Relaxed point defects in MgHgCd2S4 (I-42m)

Each is one defect in a periodic cell, named by the atoms that it adds and removes. Nearby atoms may have rearranged, and its site needn't be the most stable one. Unless it was free, the lattice is the bulk crystal's, which may come from another functional.

One S vacancy (Cd12Hg6Mg6S23, charge +2), relaxed in r2SCAN+rVV10:
47
Lattice="2.8998 -8.6994 -5.8218 2.8998 8.6994 -5.8218 8.6994 -2.8998 5.8218" pbc="T T T"
Cd 5.795 -2.905 -8.804
Cd 9.021 -0.327 -8.365
Cd 5.492 3.243 -8.385
S 4.276 -4.3 -7.285
S 7.244 -1.559 -7.208
S 4.288 1.454 -7.226
Hg 6.153 -5.451 -6.17
Mg 2.943 -2.861 -5.846
Mg 8.704 -2.913 -5.773
Hg 11.57 -0.022 -5.754
Mg 8.702 2.89 -5.819
Hg 5.758 5.738 -5.752
Hg 5.837 0.036 -5.734
S 13.081 -4.277 -4.382
S 4.302 -1.488 -4.408
S 10.069 -1.488 -4.375
S 7.351 1.507 -4.382
S 4.284 4.232 -4.382
S 7.318 -4.29 -4.325
Cd 2.884 0.007 -2.957
Cd 8.769 -5.822 -2.918
Cd 11.554 -2.891 -2.911
Cd 5.791 -2.831 -2.914
Cd 8.715 0.02 -2.856
Cd 5.857 2.887 -2.914
S 10.145 -10.163 -1.477
S 1.444 -1.447 -1.465
S 4.406 1.368 -1.452
S 7.232 -7.16 -1.418
S 4.454 -4.366 -1.41
S 10.21 -4.408 -1.426
S 7.195 -1.382 -1.422
S 10.256 1.424 -1.432
S 7.195 4.436 -1.427
Mg 11.263 5.466 -0.377
Hg 8.686 -2.911 -0.034
Mg 5.824 0.019 -0.004
Mg 11.563 -0.038 0.007
Hg 8.681 2.875 -0.032
S 10.249 -7.205 1.359
S 7.194 -4.404 1.401
S 4.365 -1.369 1.371
S 10.181 -1.425 1.407
S 7.214 1.389 1.411
Cd 8.705 -5.81 2.823
Cd 5.773 -2.911 2.829
Cd 8.71 -0.028 2.866

One S vacancy (Cd12Hg6Mg6S23, charge -2), relaxed in r2SCAN+rVV10:
47
Lattice="2.8998 -8.6994 -5.8218 2.8998 8.6994 -5.8218 8.6994 -2.8998 5.8218" pbc="T T T"
Cd 5.839 -2.873 -8.704
S 7.387 -1.481 -7.263
S 4.338 1.53 -7.262
S 4.357 -4.245 -7.239
Hg 5.78 -0.08 -5.862
Hg 4.796 -6.767 -5.835
Mg 2.932 -2.968 -5.796
Mg 8.635 -2.963 -5.778
Mg 2.948 2.926 -5.845
S 7.2 -4.421 -4.501
S 13.199 -4.187 -4.432
S 4.297 -1.526 -4.36
S 10.09 -1.531 -4.391
S 7.312 1.513 -4.429
S 4.327 4.35 -4.43
Cd 8.663 -5.73 -2.963
Cd 5.885 -2.977 -2.95
Cd 5.412 -8.178 -2.911
Cd 3.44 -6.237 -2.929
Cd 11.621 -2.887 -2.874
Cd 8.673 -0.007 -2.921
Cd 2.982 0.061 -2.875
Cd 5.781 2.893 -2.918
S 10.145 -10.167 -1.533
S 1.414 -1.449 -1.523
S 10.218 1.401 -1.456
S 7.198 4.444 -1.458
S 7.294 -7.173 -1.362
S 4.433 -4.352 -1.368
S 10.227 -4.426 -1.392
S 7.174 -1.386 -1.39
S 4.41 1.482 -1.391
Mg 5.854 -5.768 0.006
Hg 8.72 -2.888 0.026
Hg 3.017 -2.786 0.035
Mg 5.76 0.071 0.004
Hg 8.744 2.979 -0.023
Hg 8.781 -8.651 0.078
S 10.246 -1.358 1.424
S 7.242 1.448 1.398
S 7.212 -4.382 1.501
S 4.23 -1.11 1.531
S 10.459 -7.403 1.556
Cd 8.813 -5.93 2.816
Cd 5.661 -2.774 2.815
Cd 8.764 0.093 2.932
Mg 8.695 -2.888 5.603

One S vacancy (Cd12Hg6Mg6S23, charge -1, atomic moments summing to 0.5 μB), loosely relaxed in r2SCAN+rVV10:
47
Lattice="2.8998 -8.6994 -5.8218 2.8998 8.6994 -5.8218 8.6994 -2.8998 5.8218" pbc="T T T"
Cd 5.802 -2.927 -8.681
S 7.344 -1.446 -7.305
S 4.387 1.53 -7.332
S 4.369 -4.348 -7.187
Mg 2.974 2.906 -5.881
Mg 2.922 -2.962 -5.844
Mg 8.605 -2.948 -5.816
Hg 5.79 -0.036 -5.823
Hg 5.033 -6.553 -5.472
S 7.151 -4.439 -4.543
S 13.222 -4.205 -4.418
S 4.29 -1.526 -4.395
S 10.059 -1.535 -4.409
S 7.284 1.528 -4.38
S 4.312 4.308 -4.404
Cd 5.53 -8.313 -2.971
Cd 3.323 -6.097 -3.019
Cd 8.663 -5.718 -3
Cd 5.88 -2.956 -2.971
Cd 11.623 -2.886 -2.917
Cd 8.688 0.004 -2.911
Cd 2.983 0.057 -2.907
Cd 5.743 2.883 -2.84
S 10.211 -10.151 -1.479
S 1.448 -1.398 -1.466
S 10.235 1.406 -1.452
S 7.235 -7.152 -1.417
S 4.439 -4.394 -1.422
S 10.224 -4.42 -1.44
S 7.17 -1.39 -1.415
S 7.199 4.443 -1.436
S 4.316 1.473 -1.325
Hg 8.709 -8.666 0.043
Mg 5.823 -5.78 0.026
Hg 2.977 -2.879 0.039
Hg 8.725 -2.889 0.004
Mg 5.758 0.049 -0.009
Hg 8.756 2.971 -0.014
S 10.258 -1.367 1.389
S 7.232 1.436 1.388
S 10.378 -7.343 1.502
S 7.216 -4.382 1.476
S 4.277 -1.206 1.503
Cd 8.802 -5.859 2.861
Cd 5.73 -2.804 2.868
Cd 8.771 0.082 2.891
Mg 8.739 -2.86 5.674

One Cd vacancy (Cd11Hg6Mg6S24, charge -1, atomic moments summing to 0.7 μB), relaxed in r2SCAN+rVV10:
47
Lattice="2.8998 -8.6994 -5.8218 2.8998 8.6994 -5.8218 8.6994 -2.8998 5.8218" pbc="T T T"
Cd 5.816 -2.89 -8.724
Cd 8.625 0.04 -8.731
S 4.386 1.646 -7.376
S 4.314 -4.302 -7.245
S 7.279 -1.481 -7.214
Hg 5.654 0.118 -5.905
Mg 2.954 2.873 -5.87
Mg 2.908 -2.933 -5.79
Mg 8.699 -2.886 -5.83
Mg 14.481 -2.869 -5.797
Hg 5.727 -5.875 -5.727
S 7.307 -4.296 -4.416
S 13.086 -4.289 -4.378
S 4.321 -1.507 -4.39
S 10.115 -1.502 -4.418
S 7.301 1.502 -4.41
S 4.29 4.311 -4.408
S 4.197 -7.244 -4.327
Cd 8.697 -5.787 -2.913
Cd 5.75 -2.986 -2.866
Cd 11.648 -2.815 -2.852
Cd 2.898 -0.026 -2.905
Cd 8.695 -0.014 -2.94
Cd 5.794 2.901 -2.933
S 4.319 -4.548 -1.559
S 10.179 -10.187 -1.421
S 7.195 -7.197 -1.426
S 10.23 -4.413 -1.422
S 1.398 -1.395 -1.381
S 7.184 -1.411 -1.436
S 4.395 1.406 -1.419
S 10.198 1.385 -1.434
S 7.19 4.406 -1.436
Hg 3.013 -3.025 -0.112
Mg 5.752 -5.76 -0.046
Hg 8.702 -2.911 0.009
Mg 5.787 -0.012 -0.003
Hg 8.715 2.903 0.006
Hg 8.775 -8.566 0.1
S 7.207 -4.433 1.443
S 4.352 -1.388 1.423
S 10.225 -1.39 1.418
S 7.191 1.383 1.424
S 10.331 -7.263 1.517
Cd 8.772 -5.853 2.906
Cd 5.798 -2.884 2.901
Cd 8.709 -0.006 2.924

One interstitial S atom (Cd12Hg6Mg6S25, charge -2), loosely relaxed in r2SCAN+rVV10:
49
Lattice="2.8998 -8.6994 -5.8218 2.8998 8.6994 -5.8218 8.6994 -2.8998 5.8218" pbc="T T T"
Cd 5.825 -2.842 -8.77
Cd 5.686 2.835 -8.661
S 4.284 -4.305 -7.382
S 7.299 -1.428 -7.274
S 4.138 1.545 -7.178
Mg 8.686 -2.835 -5.858
Hg 5.706 -5.664 -5.837
Hg 11.572 -0.056 -5.782
Hg 5.677 0.008 -5.702
Hg 5.799 5.742 -5.648
S 4.099 -1.674 -4.727
S 7.329 -4.209 -4.396
S 13.116 -4.196 -4.397
S 10.006 -1.45 -4.356
S 7.252 1.595 -4.442
S 4.174 4.227 -4.434
S 4.284 -7.251 -4.35
S 2.034 1.231 -3.931
Cd 5.518 -3.095 -3.137
Cd 5.853 -8.717 -2.986
Cd 8.607 -5.783 -2.946
Cd 11.547 -2.869 -2.895
Cd 5.715 2.925 -2.871
Cd 8.506 0.002 -2.83
Cd 3.637 -0.135 -2.55
S 6.085 -0.932 -2.174
S 10.333 1.676 -1.589
S 10.107 -4.394 -1.492
S 10.261 -10.18 -1.424
S 7.189 -7.221 -1.426
S 4.334 -4.468 -1.401
S 7.204 4.458 -1.423
S 1.645 -1.299 -1.332
S 4.625 1.688 -0.98
S 8.724 -0.685 -0.382
Mg 11.441 -5.934 -0.249
Mg 5.816 -5.796 -0.023
Mg 11.177 -0.093 0.012
Mg 0.081 0.023 -0.01
Mg 6.228 -0.015 0.034
Hg 8.755 2.873 -0.021
Hg 8.892 -3.007 0.303
S 10.211 -7.224 1.396
S 4.551 -1.358 1.391
S 7.215 -4.438 1.457
S 7.329 1.503 1.632
Cd 8.903 -0.204 2.776
Cd 8.973 -5.596 2.926
Cd 5.835 -2.887 2.938

One interstitial S atom (Cd12Hg6Mg6S25, charge -1, atomic moments summing to 0.7 μB), loosely relaxed in r2SCAN+rVV10:
49
Lattice="2.8998 -8.6994 -5.8218 2.8998 8.6994 -5.8218 8.6994 -2.8998 5.8218" pbc="T T T"
Cd 5.814 -2.862 -8.762
Cd 5.734 2.863 -8.654
S 4.287 -4.279 -7.316
S 7.294 -1.445 -7.267
S 4.177 1.546 -7.186
Hg 5.703 -5.748 -5.852
Mg 8.677 -2.846 -5.84
Hg 11.598 -0.02 -5.796
Hg 5.764 0.052 -5.761
Hg 5.769 5.748 -5.663
S 4.187 -1.573 -4.585
S 7.288 1.633 -4.466
S 7.328 -4.284 -4.431
S 13.118 -4.23 -4.408
S 10.057 -1.472 -4.379
S 4.18 4.227 -4.428
S 4.281 -7.271 -4.34
Cd 5.652 -3.071 -3.082
Cd 5.849 -8.712 -2.959
Cd 8.635 -5.765 -2.894
Cd 11.595 -2.866 -2.91
Cd 8.69 0.1 -2.917
Cd 5.743 2.918 -2.905
Cd 3.434 -0.102 -2.642
S 6.368 -0.893 -2.207
S 10.213 -4.426 -1.472
S 10.28 1.614 -1.502
S 10.244 -10.178 -1.419
S 7.192 -7.208 -1.417
S 4.361 -4.403 -1.409
S 7.174 4.457 -1.439
S 1.58 -1.315 -1.346
S 4.547 1.573 -1.132
S 8.484 -0.871 -0.427
Mg 11.524 -5.887 -0.108
Mg 5.827 -5.754 -0.043
Mg 11.256 -0.078 -0.001
Mg 0.056 0.03 -0.002
Mg 6.095 -0.021 0.042
Hg 8.681 2.926 -0.003
Hg 8.946 -3.164 0.31
S 10.217 -7.213 1.432
S 4.507 -1.374 1.393
S 7.198 -4.467 1.507
S 7.256 1.506 1.574
S 10.56 -1.562 1.807
Cd 8.799 -0.091 2.824
Cd 5.827 -2.876 2.938
Cd 8.911 -5.673 2.965

One interstitial Mg atom (Cd12Hg6Mg7S24, charge +2), loosely relaxed in r2SCAN+rVV10:
49
Lattice="2.8998 -8.6994 -5.8218 2.8998 8.6994 -5.8218 8.6994 -2.8998 5.8218" pbc="T T T"
Cd 6.022 -2.922 -8.705
S 4.25 -4.279 -7.35
S 7.339 -1.466 -7.21
S 4.36 1.533 -7.209
Mg 8.706 -2.891 -5.817
Hg 5.815 0.005 -5.772
Mg 2.941 2.888 -5.8
Mg 8.692 2.88 -5.829
Hg 5.88 -5.998 -5.694
Mg 2.913 -2.906 -5.748
S 7.239 -4.268 -4.459
S 4.23 -7.337 -4.392
S 4.307 -1.502 -4.391
S 10.114 -1.495 -4.446
S 7.325 1.505 -4.386
S 4.348 4.305 -4.447
S 13.04 -4.386 -4.338
Mg 11.603 -5.824 -3.042
Cd 8.724 -0.016 -2.968
Cd 5.793 2.887 -2.961
Cd 5.793 -8.721 -2.939
Cd 2.925 -5.765 -2.89
Cd 8.487 -5.788 -2.925
Cd 5.786 -2.888 -2.897
Cd 11.616 -2.694 -2.883
Cd 2.911 -0.055 -2.874
S 10.25 -4.463 -1.53
S 7.223 -1.377 -1.458
S 10.274 1.328 -1.473
S 4.43 1.393 -1.451
S 7.149 4.449 -1.491
S 10.163 -10.29 -1.395
S 7.159 -7.234 -1.423
S 4.437 -4.402 -1.422
S 1.388 -1.408 -1.395
Hg 8.714 2.897 -0.429
Hg 8.729 -8.671 -0.032
Hg 2.975 -2.866 -0.022
Mg 5.848 0.025 -0.024
Mg 11.566 5.735 0.02
Hg 8.556 -2.815 0.108
S 10.219 -7.221 1.418
S 7.217 -4.461 1.424
S 10.262 -1.47 1.387
S 4.447 -1.343 1.397
S 7.274 1.442 1.466
Cd 5.8 -2.901 2.834
Cd 8.767 -5.807 2.905
Cd 8.717 -0.251 2.925

One interstitial Cd atom (Cd13Hg6Mg6S24, charge +2), relaxed in r2SCAN+rVV10:
49
Lattice="2.8998 -8.6994 -5.8218 2.8998 8.6994 -5.8218 8.6994 -2.8998 5.8218" pbc="T T T"
Cd 8.693 -0.022 -8.752
Cd 6.02 -2.893 -8.687
S 4.297 -4.322 -7.296
S 7.355 -1.463 -7.185
S 4.382 1.543 -7.185
Mg 2.907 -2.91 -5.77
Mg 8.714 -2.882 -5.784
Hg 5.836 0.009 -5.751
Mg 2.951 2.884 -5.777
Mg 8.691 2.88 -5.826
Hg 5.911 -6.005 -5.689
S 4.25 -7.328 -4.386
S 7.256 -4.277 -4.447
S 13.129 -4.299 -4.372
S 4.309 -1.51 -4.409
S 10.133 -1.501 -4.417
S 7.339 1.513 -4.362
S 4.336 4.308 -4.418
Cd 11.596 -5.816 -3.107
Cd 8.735 -0.021 -2.955
Cd 2.929 -5.767 -2.894
Cd 8.49 -5.806 -2.911
Cd 5.77 -2.91 -2.916
Cd 11.648 -2.693 -2.857
Cd 2.902 -0.062 -2.913
Cd 5.797 2.895 -2.948
S 10.201 -4.411 -1.468
S 7.206 -1.392 -1.486
S 10.293 1.321 -1.459
S 4.409 1.387 -1.484
S 7.146 4.458 -1.466
S 10.159 -10.27 -1.412
S 7.159 -7.243 -1.407
S 4.433 -4.406 -1.417
S 1.402 -1.415 -1.419
Hg 8.722 2.893 -0.484
Mg 5.782 -0.028 -0.081
Hg 8.727 -8.681 -0.017
Hg 2.948 -2.889 -0.019
Mg 0.021 -0.012 -0.038
Hg 8.505 -2.789 0.131
S 10.224 -7.224 1.415
S 7.2 -4.462 1.441
S 10.241 -1.462 1.382
S 4.42 -1.365 1.396
S 7.188 1.37 1.407
Cd 5.789 -2.894 2.842
Cd 8.769 -5.813 2.894
Cd 8.703 -0.227 2.91

S in place of one Mg atom (Cd12Hg6Mg5S25, charge +2), loosely relaxed in r2SCAN+rVV10:
48
Lattice="2.8998 -8.6994 -5.8218 2.8998 8.6994 -5.8218 8.6994 -2.8998 5.8218" pbc="T T T"
Cd 5.848 -2.825 -8.841
Cd 8.691 -0.144 -8.776
Cd 5.631 2.951 -8.708
S 4.273 -4.203 -7.358
S 7.252 -1.488 -7.256
S 4.288 1.507 -7.191
Hg 6.033 -5.52 -6.199
Mg 8.663 -2.872 -5.817
S 14.382 -2.83 -5.747
Hg 5.833 0.048 -5.743
Hg 11.339 0.257 -5.695
Mg 2.882 2.874 -5.744
S 3.989 -7.441 -4.59
S 13.104 -4.063 -4.524
S 7.287 -4.295 -4.404
S 4.325 -1.503 -4.424
S 10.042 -1.472 -4.402
S 7.345 1.528 -4.365
S 4.313 4.289 -4.384
Cd 8.71 -5.786 -2.945
Cd 5.791 -2.877 -2.915
Cd 2.929 -0.059 -2.9
Cd 8.671 -0.005 -2.853
Cd 5.813 2.892 -2.904
Cd 11.522 -2.764 -2.848
Cd 8.77 5.746 -2.837
S 7.094 -7.175 -1.569
S 4.473 -4.54 -1.542
S 10.2 -4.393 -1.471
S 1.633 -1.558 -1.382
S 7.182 -1.417 -1.398
S 4.441 1.352 -1.405
S 10.266 1.374 -1.422
S 7.184 4.417 -1.384
S 10.13 -10.144 -1.152
Hg 8.546 2.688 -0.195
Mg 5.827 -5.806 0.01
Mg 11.61 -5.741 -0.03
Hg 3.079 -3.088 -0.012
Hg 8.692 -2.92 0.009
Mg 5.822 -0.036 0.06
S 10.196 -7.152 1.365
S 7.23 -4.43 1.469
S 4.467 -1.473 1.472
S 10.198 -1.453 1.481
S 7.234 1.339 1.506
Cd 8.784 -5.754 2.974
Cd 8.729 -0.097 2.979

S in place of one Mg atom (Cd12Hg6Mg5S25, charge +4), relaxed in r2SCAN+rVV10:
48
Lattice="2.8998 -8.6994 -5.8218 2.8998 8.6994 -5.8218 8.6994 -2.8998 5.8218" pbc="T T T"
Cd 5.891 -2.843 -8.778
Cd 8.681 -0.161 -8.694
Cd 5.624 2.927 -8.733
S 4.265 -4.176 -7.331
S 7.216 -1.47 -7.196
S 4.341 1.451 -7.23
Hg 6.027 -5.461 -6.147
Mg 8.664 -2.871 -5.823
Mg 2.913 2.83 -5.823
Hg 5.777 0.014 -5.629
Hg 11.29 0.394 -5.574
Hg 6.132 5.432 -5.524
S 4.104 -7.496 -4.683
S 13.283 -4.083 -4.716
S 10.105 -1.473 -4.459
S 7.283 -4.257 -4.377
S 7.338 1.547 -4.378
S 4.269 4.254 -4.378
S 4.215 -1.487 -4.308
Cd 8.706 -5.767 -2.964
Cd 5.8 -2.839 -2.902
Cd 11.574 -2.753 -2.916
Cd 8.682 -0.022 -2.922
Cd 2.931 0.127 -2.898
Cd 5.792 2.848 -2.88
Cd 11.481 2.943 -2.904
Cd 8.755 5.627 -2.864
S 7.125 -7.174 -1.575
S 4.387 -4.456 -1.553
S 10.26 -4.391 -1.558
S 7.199 -1.384 -1.423
S 10.25 1.361 -1.425
S 7.181 4.385 -1.372
S 4.413 1.367 -1.329
S 10.419 -10.389 -1.14
S 1.224 -1.204 -1.115
Hg 8.412 2.537 -0.248
Mg 5.778 -5.805 -0.069
Hg 8.734 -2.934 -0.144
Mg 11.595 -5.697 -0.027
S 0.016 0.004 -0.007
Mg 5.812 -0.08 0.059
S 7.22 -4.393 1.347
S 10.194 -7.074 1.435
S 10.185 -1.466 1.394
S 4.464 -1.477 1.53
S 7.183 1.288 1.535
Cd 8.852 -0.02 2.883

S in place of one Mg atom (Cd12Hg6Mg5S25, charge -2), loosely relaxed in r2SCAN+rVV10:
48
Lattice="2.8998 -8.6994 -5.8218 2.8998 8.6994 -5.8218 8.6994 -2.8998 5.8218" pbc="T T T"
S 6.26 0.961 -10.115
Cd 5.746 -2.756 -8.892
Cd 5.468 2.82 -8.618
S 4.254 -4.263 -7.405
S 7.331 -1.515 -7.31
S 4.043 1.417 -7.061
Hg 5.895 -5.76 -6.225
Mg 8.776 -2.855 -5.865
Hg 5.793 -0.034 -5.906
Mg 8.694 2.828 -5.896
S 7.403 -4.257 -4.486
S 13.038 -4.235 -4.531
S 4.297 -1.576 -4.451
S 7.306 1.453 -4.462
S 4.245 4.325 -4.453
S 10.144 -1.48 -4.411
S 5.185 -6.749 -4.053
Cd 5.813 2.937 -3.055
Cd 5.748 -3.074 -2.993
Cd 2.783 -0.149 -2.967
Cd 6.054 -8.82 -2.869
Cd 8.618 -5.842 -2.94
Cd 11.573 -3 -2.943
Cd 8.69 -0.047 -2.934
Cd 11.539 3.002 -2.818
S 4.463 1.298 -1.669
S 4.313 -4.513 -1.461
S 7.134 -1.485 -1.517
S 7.159 4.39 -1.504
S 10.292 -10.391 -1.419
S 10.161 -4.483 -1.433
S 1.247 -1.254 -1.351
S 10.099 1.411 -1.428
S 7.337 -7.276 -1.3
Hg 2.759 -2.87 -0.279
Mg 5.733 -0.071 -0.103
Hg 9.001 -8.844 -0.023
Mg 11.584 -5.873 -0.021
Hg 8.645 -2.954 -0.03
Mg 11.431 0.045 0.073
Hg 8.606 2.945 0.135
S 4.392 -1.525 1.298
S 7.122 -4.45 1.38
S 10.094 -1.437 1.437
S 7.071 1.311 1.373
S 10.142 -7.114 1.488
Cd 5.824 -2.872 2.901
Cd 8.537 -0.079 2.926

S in place of one Mg atom (Cd12Hg6Mg5S25, charge +3, atomic moments summing to 0.7 μB), loosely relaxed in r2SCAN+rVV10:
48
Lattice="2.8998 -8.6994 -5.8218 2.8998 8.6994 -5.8218 8.6994 -2.8998 5.8218" pbc="T T T"
Cd 5.85 -2.823 -8.819
Cd 8.697 -0.152 -8.72
Cd 5.663 2.935 -8.719
S 4.272 -4.191 -7.343
S 7.226 -1.481 -7.229
S 4.303 1.517 -7.2
Hg 6.035 -5.505 -6.184
Mg 8.641 -2.882 -5.819
Mg 2.886 2.884 -5.771
S 14.421 -2.829 -5.707
Hg 5.811 0.061 -5.716
Hg 5.962 5.658 -5.749
Hg 11.295 0.307 -5.603
S 4.054 -7.429 -4.582
S 13.162 -4.022 -4.58
S 7.281 -4.298 -4.388
S 4.303 -1.499 -4.399
S 10.043 -1.482 -4.421
S 7.337 1.551 -4.375
S 4.288 4.303 -4.386
Cd 8.715 -5.783 -2.947
Cd 5.798 -2.869 -2.914
Cd 11.532 -2.732 -2.852
Cd 2.957 0.021 -2.926
Cd 8.651 -0.007 -2.889
Cd 5.793 2.898 -2.915
Cd 8.749 5.633 -2.857
S 7.114 -7.173 -1.555
S 4.414 -4.462 -1.523
S 10.219 -4.38 -1.506
S 1.597 -1.543 -1.45
S 7.177 -1.398 -1.409
S 4.443 1.363 -1.385
S 10.246 1.369 -1.439
S 7.177 4.389 -1.358
S 10.311 -10.32 -1.068
Hg 8.446 2.562 -0.232
Hg 8.7 -2.905 -0.055
Mg 5.794 -5.786 -0.029
Mg 11.603 -5.714 -0.04
Mg 5.806 -0.057 0.07
S 10.215 -7.148 1.367
S 7.239 -4.424 1.408
S 10.2 -1.455 1.436
S 4.481 -1.48 1.526
S 7.212 1.288 1.545
Cd 8.714 -5.786 2.919
Cd 8.809 -0.081 2.954

S in place of one Mg atom (Cd12Hg6Mg5S25, charge -1, atomic moments summing to 0.7 μB), loosely relaxed in r2SCAN+rVV10:
48
Lattice="2.8998 -8.6994 -5.8218 2.8998 8.6994 -5.8218 8.6994 -2.8998 5.8218" pbc="T T T"
Cd 5.732 -2.867 -8.849
Cd 5.524 2.847 -8.769
Cd 8.896 -0.193 -8.706
S 4.284 -4.318 -7.299
S 7.29 -1.537 -7.302
S 4.189 1.429 -7.184
Hg 6.076 -5.649 -6.12
Mg 8.744 -2.866 -5.854
Mg 8.649 2.873 -5.88
Hg 5.811 -0.025 -5.841
S 3.171 -7.724 -4.835
S 13.069 -4.261 -4.457
S 7.369 -4.245 -4.409
S 4.294 -1.538 -4.419
S 10.11 -1.484 -4.41
S 7.311 1.467 -4.424
S 4.271 4.288 -4.43
S 4.912 -6.892 -4.083
Cd 5.807 2.91 -2.992
Cd 8.698 -5.843 -2.938
Cd 5.724 -2.998 -2.915
Cd 11.561 -2.981 -2.946
Cd 2.791 -0.13 -2.913
Cd 8.688 -0.04 -2.909
Cd 8.711 5.757 -2.912
Cd 11.59 2.969 -2.839
S 4.447 1.303 -1.557
S 4.29 -4.493 -1.471
S 7.158 -1.464 -1.471
S 10.184 -10.294 -1.413
S 7.203 -7.207 -1.423
S 10.167 -4.446 -1.421
S 1.251 -1.289 -1.357
S 10.168 1.375 -1.436
S 7.166 4.366 -1.444
Hg 2.754 -2.884 -0.248
Hg 8.777 -8.739 -0.083
Mg 11.603 -5.826 -0.021
Hg 8.656 -2.936 0.023
Mg 5.78 -0.062 -0.031
Mg 11.533 -0.008 0.024
Hg 8.712 2.907 0.066
S 4.412 -1.538 1.321
S 10.128 -7.121 1.399
S 7.144 -4.468 1.393
S 10.161 -1.429 1.431
S 7.16 1.332 1.399
Cd 8.616 -0.09 2.946

S in place of one Hg atom (Cd12Hg5Mg6S25, charge +4), relaxed in r2SCAN+rVV10:
48
Lattice="2.8998 -8.6994 -5.8218 2.8998 8.6994 -5.8218 8.6994 -2.8998 5.8218" pbc="T T T"
Cd 5.587 -3.024 -8.897
S 4.339 -4.338 -7.224
S 6.98 -1.194 -7.014
S 4.641 1.167 -7.05
Hg 5.825 -5.863 -5.799
S 5.813 -0.001 -5.829
Mg 2.891 2.944 -5.758
Mg 8.767 -2.903 -5.678
S 4.618 -1.178 -4.627
S 6.973 1.164 -4.602
S 13.101 -4.303 -4.502
S 4.282 -7.375 -4.432
S 7.302 -4.317 -4.401
S 10.215 -1.448 -4.4
S 4.334 4.367 -4.449
Cd 3.111 -5.702 -3.053
Cd 11.506 -3.115 -3.024
Cd 5.901 -8.512 -2.94
Cd 8.702 -5.806 -2.859
Cd 2.784 0.212 -2.869
Cd 8.689 5.791 -2.876
Cd 5.962 -2.99 -2.804
Cd 8.825 -0.226 -2.753
Cd 5.571 3.046 -2.761
S 1.416 -1.403 -1.565
S 10.242 -10.224 -1.477
S 10.229 1.371 -1.456
S 10.161 -4.355 -1.361
S 4.347 -4.32 -1.418
S 7.149 -1.38 -1.357
S 4.426 1.339 -1.403
S 7.135 4.433 -1.421
S 7.231 -7.208 -1.328
Mg 5.734 -5.798 -0.109
Mg 11.612 -5.799 -0.117
Hg 8.911 -8.677 -0.042
Hg 2.896 -2.691 -0.012
Hg 8.63 2.835 -0.039
Hg 8.533 -2.981 0.106
Mg 5.783 -0.003 0.105
S 10.158 -1.401 1.323
S 10.298 -7.133 1.445
S 7.041 -4.513 1.456
S 4.364 -1.389 1.528
S 7.187 1.42 1.464
Cd 8.671 -5.819 2.857
Cd 8.706 0.001 2.884
Mg 8.724 -2.94 5.722

S in place of one Hg atom (Cd12Hg5Mg6S25, charge +2), loosely relaxed in r2SCAN+rVV10:
48
Lattice="2.8998 -8.6994 -5.8218 2.8998 8.6994 -5.8218 8.6994 -2.8998 5.8218" pbc="T T T"
Cd 5.763 2.884 -8.759
Cd 5.821 -2.879 -8.723
Cd 8.699 -0.013 -8.688
S 4.353 -4.307 -7.244
S 7.379 -1.581 -7.164
S 4.213 1.604 -7.209
Mg 2.974 -2.847 -5.927
Mg 8.602 2.854 -5.926
Mg 8.813 -2.99 -5.795
S 5.795 -0.013 -5.773
Hg 5.732 -5.832 -5.722
S 4.623 -1.186 -4.515
S 6.981 1.189 -4.527
S 4.281 4.346 -4.456
S 4.264 -7.365 -4.356
S 7.33 -4.324 -4.405
S 13.118 -4.299 -4.388
S 10.169 -1.486 -4.449
Cd 8.715 -5.814 -2.873
Cd 11.632 -2.881 -2.913
Cd 8.765 -0.188 -2.862
Cd 5.603 2.981 -2.851
Cd 5.969 -3 -2.811
Cd 2.805 0.184 -2.847
S 4.355 -4.377 -1.479
S 1.411 -1.408 -1.512
S 10.13 1.43 -1.523
S 7.213 4.331 -1.496
S 10.22 -10.224 -1.427
S 7.192 -7.208 -1.4
S 10.213 -4.361 -1.422
S 7.185 -1.393 -1.363
S 4.395 1.392 -1.373
Hg 8.816 -8.632 -0.019
Hg 2.926 -2.817 -0.007
Mg 0.013 -0.041 -0.028
Mg 11.489 0.099 -0.006
Hg 8.697 2.893 0.047
Hg 8.639 -3.006 0.071
Mg 5.795 0.013 0.06
S 10.314 -7.096 1.395
S 7.062 -4.503 1.4
S 10.149 -1.388 1.376
S 4.391 -1.388 1.461
S 7.202 1.401 1.459
Cd 8.69 -5.805 2.841
Cd 5.809 -2.892 2.91
Cd 8.697 0.007 2.937

S in place of one Hg atom (Cd12Hg5Mg6S25, charge +3, atomic moments summing to 0.7 μB), relaxed in r2SCAN+rVV10:
48
Lattice="2.8998 -8.6994 -5.8218 2.8998 8.6994 -5.8218 8.6994 -2.8998 5.8218" pbc="T T T"
Cd 5.634 -2.96 -8.863
S 4.168 1.653 -7.376
S 4.366 -4.342 -7.245
S 7.113 -1.325 -6.954
Mg 2.994 -2.845 -5.969
Mg 8.605 2.849 -5.904
Hg 5.805 -5.866 -5.764
Mg 8.757 -2.92 -5.692
S 5.919 -0.105 -5.75
S 4.7 -1.302 -4.555
S 13.086 -4.269 -4.464
S 10.176 -1.421 -4.457
S 7.076 1.096 -4.52
S 4.248 -7.339 -4.41
S 7.337 -4.357 -4.392
S 4.309 4.37 -4.437
Cd 2.899 -5.749 -2.996
Cd 11.573 -2.913 -2.974
Cd 11.567 2.87 -2.957
Cd 5.865 -8.526 -2.945
Cd 8.743 -5.826 -2.858
Cd 2.843 0.167 -2.897
Cd 8.676 5.813 -2.876
Cd 5.986 -3.036 -2.787
Cd 5.56 3.031 -2.77
Cd 8.809 -0.235 -2.75
S 1.435 -1.408 -1.556
S 10.24 -10.224 -1.458
S 4.357 -4.389 -1.452
S 10.144 1.431 -1.455
S 7.221 -7.199 -1.358
S 10.215 -4.354 -1.421
S 4.425 1.334 -1.385
S 7.132 4.424 -1.435
S 7.191 -1.448 -1.313
Hg 2.931 -2.784 -0.051
Hg 8.91 -8.631 -0.039
Mg 11.537 0.085 0.021
Hg 8.607 2.895 0.025
Hg 8.617 -3.078 0.125
Mg 5.8 -0.037 0.086
S 10.177 -1.421 1.343
S 10.307 -7.047 1.376
S 7.027 -4.514 1.455
S 4.342 -1.389 1.503
S 7.198 1.375 1.463
Cd 8.736 -0.022 2.893
Mg 8.738 -2.95 5.735
